Relaxed surfaces of CdPbB2O6 (R-3)

Miller indices refer to the conventional cell with roughly a = 4.9 Å, c = 16.1 Å. A slab's termination, or an adsorbate's site, needn't be the most stable one. Unless it was free, the lattice is the bulk crystal's, which may come from another functional.

A (10-14) slab (8 B, 4 Cd, 24 O and 4 Pb atoms), relaxed in r2SCAN+rVV10:
40
Lattice="4.9062 0 0 0 7.7639 0 0 0 24.8931" pbc="T T F"
O 0.778 3.335 7.246
O 4.225 7.194 7.249
B 4.844 0.386 7.912
O 1.35 0.46 7.921
B 0.056 4.178 8.049
O 3.578 4.179 7.991
Cd 2.49 6.244 8.075
Pb 2.396 2.34 8.169
O 4.206 1.356 8.731
O 0.714 5.056 8.903
O 1.786 2.622 10.2
O 3.181 6.483 10.254
Pb 0.02 5.422 10.947
Cd 4.86 1.514 10.96
B 2.452 3.545 10.974
O 3.827 3.555 10.959
O 1.083 7.306 10.989
B 2.457 7.32 11.07
O 1.753 4.415 11.767
O 3.092 0.454 11.89
O 4.268 5.772 13.003
O 0.7 1.811 13.126
B 4.902 6.67 13.823
Pb 2.433 0.805 13.946
B 0.001 2.682 13.919
O 3.532 2.672 13.934
Cd 2.499 4.713 13.933
O 1.37 6.684 13.904
O 4.179 7.508 14.639
O 0.667 3.605 14.693
O 1.739 1.17 15.99
O 3.153 4.87 16.162
Pb 0.057 3.886 16.724
B 2.397 2.048 16.844
Cd 4.87 7.746 16.818
O 3.781 2.048 16.902
O 1.104 5.767 16.972
B 2.516 5.841 16.981
O 1.675 2.891 17.647
O 3.134 6.796 17.644

A (01-12) slab (6 B, 3 Cd, 18 O and 3 Pb atoms), relaxed in r2SCAN+rVV10:
30
Lattice="4.9062 0 0 0 6.0172 0 0 0 27.7389" pbc="T T F"
O 1.187 5.303 8.463
B 4.795 5.225 8.861
O 3.952 0.31 9.009
O 4.205 4.021 9.253
Cd 4.849 2.036 10.063
Pb 2.473 5.052 10.088
O 1.8 3.094 10.865
O 0.859 0.128 11.095
O 3.584 5.539 11.917
B 2.443 2.598 11.989
O 3.818 2.588 12.013
B 0.05 5.518 12.008
O 1.746 2.068 13.046
O 0.661 4.908 13.083
Cd 2.453 0.017 13.869
Pb 0 3.025 13.869
O 4.245 1.143 14.656
O 3.16 3.983 14.692
B 4.856 0.533 15.731
O 1.088 3.462 15.726
B 2.463 3.452 15.75
O 1.323 0.512 15.822
O 4.047 5.922 16.643
O 3.107 2.956 16.874
Pb 2.433 0.999 17.65
Cd 0.058 4.015 17.675
O 0.702 2.029 18.486
O 0.955 5.74 18.73
B 0.112 0.826 18.878
O 3.719 0.747 19.276

A (10-14) slab (12 B, 6 Cd, 36 O and 6 Pb atoms), relaxed in r2SCAN+rVV10 with the first 20 atoms held:
60
Lattice="4.9062 0 0 0 7.7639 0 0 0 30.7038" pbc="T T F"
O 4.264 5.768 13.021
O 0.728 1.828 13.155
B 0 6.665 13.835
Pb 2.453 0.782 13.899
O 3.536 2.639 13.915
Cd 2.453 4.664 13.899
O 1.37 6.688 13.883
B 0 2.662 13.964
O 4.178 7.499 14.643
O 0.642 3.559 14.778
O 1.811 1.104 15.926
O 3.181 4.928 16.06
B 2.453 2.001 16.74
Cd 0 0 16.805
O 3.823 2.024 16.788
Pb 0 3.882 16.805
O 1.083 5.74 16.821
B 2.453 5.762 16.869
O 1.725 2.836 17.549
O 3.095 6.66 17.683
O 0.786 3.333 7.249
O 4.224 7.189 7.25
O 1.352 0.45 7.917
B 4.846 0.379 7.914
O 3.581 4.169 7.987
B 0.059 4.171 8.053
Cd 2.486 6.229 8.06
Pb 2.402 2.328 8.164
O 4.213 1.35 8.736
O 0.712 5.049 8.911
O 1.794 2.614 10.195
O 3.169 6.461 10.24
Cd 4.876 1.532 10.977
B 2.452 3.543 10.965
O 3.827 3.558 10.957
Pb 0.012 5.429 10.957
O 1.082 7.312 10.979
B 2.456 7.313 11.046
O 1.746 4.409 11.757
O 3.106 0.445 11.856
O 4.253 4.218 18.848
O 0.707 0.254 18.946
B 0.001 1.121 19.739
O 3.533 1.105 19.747
Cd 2.483 3.131 19.727
O 1.371 5.115 19.725
B 4.903 5.115 19.658
Pb 2.441 6.998 19.747
O 0.66 2.049 20.508
O 4.191 5.966 20.464
O 1.741 7.378 21.793
O 3.147 3.314 21.968
Pb 0.051 2.335 22.54
Cd 4.873 6.199 22.643
B 2.394 0.492 22.65
O 3.778 0.495 22.717
O 1.101 4.214 22.787
B 2.514 4.284 22.79
O 1.667 1.331 23.455
O 3.136 5.238 23.453
